Relaxed structures: R3m GeTe(11-20) on R-3m GeSb2Te4(0001)

3 cells of GeTe(11-20) on 5 of GeSb2Te4(0001), with [1-10-1] along [1-210]; the film is strained by +4.7% and −3.5% in the plane and +0.7% along its normal. The learned potential PET-MAD placed the film on the substrate, for up to three pairs of terminations. DFT then relaxed up to 6 Å on each side of the interface, with the rest of the substrate held and the rest of the film rigid, and the same atoms of each slab alone.

The interface (43 Ge, 20 Sb and 73 Te atoms), relaxed in r2SCAN+rVV10:
136
Lattice="4.2598 0 0 -2.1299 18.4456 0 0 0 64" pbc="T T F"
Te 0.002 2.46 7.593
Te 2.132 6.149 7.593
Te 0.002 9.838 7.593
Te 2.132 13.527 7.593
Te 0.002 17.216 7.593
Sb 2.136 1.232 9.293
Sb 0.006 4.921 9.293
Sb 2.136 8.61 9.293
Sb 0.006 12.299 9.293
Sb 2.136 15.988 9.293
Te 0.001 0.002 11.303
Te 2.131 3.692 11.303
Te 0.001 7.381 11.303
Te 2.131 11.07 11.303
Te 0.001 14.759 11.303
Ge 0 2.459 12.959
Ge 2.13 6.149 12.959
Ge 0 9.838 12.959
Ge 2.13 13.527 12.959
Ge 0 17.216 12.959
Te 2.13 1.23 14.648
Te 0 4.919 14.648
Te 2.13 8.608 14.648
Te 0 12.297 14.648
Te 2.13 15.986 14.648
Sb 0 0 16.657
Sb 2.13 3.689 16.657
Sb 0 7.378 16.657
Sb 2.13 11.067 16.657
Sb 0 14.757 16.657
Te 0 2.459 18.357
Te 2.13 6.149 18.357
Te 0 9.838 18.357
Te 2.13 13.527 18.357
Te 0 17.216 18.357
Te 2.13 1.23 21.312
Te 0 4.919 21.312
Te 2.13 8.608 21.312
Te 0 12.297 21.312
Te 2.13 15.986 21.312
Sb 0 0 23.012
Sb 2.13 3.689 23.012
Sb 0 7.378 23.012
Sb 2.13 11.067 23.012
Sb 0 14.757 23.012
Te 0 2.459 25.02
Te 2.13 6.149 25.02
Te 0 9.838 25.02
Te 2.13 13.527 25.02
Te 0 17.216 25.02
Ge 2.13 1.23 26.709
Ge 0 4.919 26.709
Ge 2.13 8.608 26.709
Ge 0 12.297 26.709
Ge 2.13 15.986 26.709
Te 2.141 3.685 28.399
Te -0.002 7.357 28.4
Te 2.116 11.076 28.381
Te 0.01 14.731 28.4
Te 2.105 18.44 28.385
Sb 0.017 2.45 30.404
Sb 2.122 6.174 30.387
Sb 0.016 9.852 30.407
Sb 2.119 13.531 30.408
Sb 0.009 17.237 30.386
Te 2.172 1.195 32.102
Te -0.005 4.906 32.119
Te 2.114 8.628 32.104
Te 0.029 12.255 32.137
Te 2.073 16.006 32.109
Te 0.516 2.179 35.255
Te -0.088 8.259 35.257
Te -0.798 14.426 35.25
Ge -1.016 17.097 35.322
Ge 0.363 4.835 35.415
Ge -0.343 10.929 35.364
Ge 2.89 1.883 37.192
Ge 2.237 8.011 37.187
Te 1.686 11.331 37.226
Ge 1.507 14.176 37.169
Te 1.007 17.481 37.201
Te 2.424 5.176 37.287
Te 0.631 2.124 39.435
Te -0.745 14.41 39.446
Ge 0.572 4.827 39.525
Te -0.037 8.266 39.452
Ge -0.118 10.965 39.521
Ge -0.818 17.107 39.511
Ge 3.136 1.813 41.542
Te 2.482 5.167 41.541
Ge 2.426 7.961 41.542
Te 1.772 11.315 41.541
Ge 1.716 14.11 41.542
Te 1.062 17.464 41.541
Te 0.707 2.092 43.645
Ge 0.651 4.887 43.646
Te -0.003 8.241 43.645
Ge -0.059 11.035 43.646
Te -0.713 14.389 43.645
Ge -0.769 17.184 43.646
Ge 3.136 1.813 45.75
Te 2.482 5.167 45.749
Ge 2.426 7.961 45.75
Te 1.772 11.315 45.749
Ge 1.716 14.11 45.75
Te 1.062 17.464 45.749
Te 0.707 2.092 47.853
Ge 0.651 4.887 47.853
Te -0.003 8.241 47.853
Ge -0.059 11.035 47.853
Te -0.713 14.389 47.853
Ge -0.769 17.184 47.853
Ge 3.136 1.813 49.957
Te 2.482 5.167 49.956
Ge 2.426 7.961 49.957
Te 1.772 11.315 49.956
Ge 1.716 14.11 49.957
Te 1.062 17.464 49.956
Te 0.681 2.093 52.047
Ge 0.607 4.809 51.98
Te -0.029 8.241 52.047
Ge -0.103 10.957 51.98
Te -0.739 14.39 52.047
Ge -0.813 17.106 51.98
Te 2.43 5.198 54.286
Te 1.72 11.346 54.286
Te 1.01 17.495 54.286
Ge 2.93 1.913 54.44
Ge 2.22 8.062 54.44
Ge 1.51 14.21 54.44
Ge 0.389 4.847 56.115
Ge -0.321 10.995 56.115
Ge -1.031 17.144 56.115
Te 0.627 2.148 56.35
Te -0.083 8.296 56.35
Te -0.792 14.445 56.35

The strained slab of R3m GeTe(11-20) alone (33 Ge and 33 Te atoms), relaxed in r2SCAN+rVV10:
66
Lattice="4.2598 0 0 -2.1299 18.4456 0 0 0 34.56" pbc="T T F"
Te 0.533 2.188 6.743
Te -0.177 8.336 6.743
Te -0.886 14.485 6.743
Ge 0.344 4.835 6.934
Ge -0.366 10.983 6.934
Ge -1.076 17.132 6.934
Ge 2.876 1.908 8.666
Ge 2.166 8.057 8.666
Ge 1.456 14.205 8.666
Te 2.386 5.201 8.779
Te 1.676 11.35 8.78
Te 0.965 17.498 8.78
Te 0.609 2.141 10.955
Te -0.101 8.29 10.955
Te -0.81 14.438 10.955
Ge 0.548 4.832 11.06
Ge -0.162 10.981 11.06
Ge -0.872 17.129 11.06
Ge 3.101 1.828 13.074
Te 2.447 5.182 13.073
Ge 2.391 7.976 13.074
Te 1.737 11.33 13.073
Ge 1.681 14.125 13.074
Te 1.027 17.479 13.073
Te 0.672 2.107 15.177
Ge 0.616 4.902 15.178
Te -0.038 8.256 15.177
Ge -0.094 11.051 15.178
Te -0.748 14.405 15.177
Ge -0.804 17.199 15.178
Ge 3.101 1.828 17.282
Te 2.447 5.182 17.281
Ge 2.391 7.976 17.282
Te 1.737 11.33 17.281
Ge 1.681 14.125 17.282
Te 1.027 17.479 17.281
Te 0.672 2.107 19.385
Ge 0.616 4.902 19.386
Te -0.038 8.256 19.385
Ge -0.094 11.051 19.386
Te -0.748 14.405 19.385
Ge -0.804 17.199 19.386
Ge 3.101 1.828 21.489
Te 2.447 5.182 21.488
Ge 2.391 7.976 21.489
Te 1.737 11.33 21.488
Ge 1.681 14.125 21.489
Te 1.027 17.479 21.488
Ge 0.572 4.824 23.512
Ge -0.138 10.972 23.512
Ge -0.848 17.121 23.512
Te 0.646 2.108 23.579
Te -0.064 8.257 23.579
Te -0.774 14.405 23.579
Te 2.395 5.213 25.818
Te 1.685 11.362 25.818
Te 0.975 17.51 25.818
Ge 2.895 1.929 25.971
Ge 2.185 8.077 25.971
Ge 1.475 14.226 25.971
Ge 0.354 4.862 27.648
Ge -0.356 11.01 27.648
Ge -1.066 17.159 27.648
Te 0.593 2.163 27.882
Te -0.117 8.311 27.882
Te -0.827 14.46 27.882
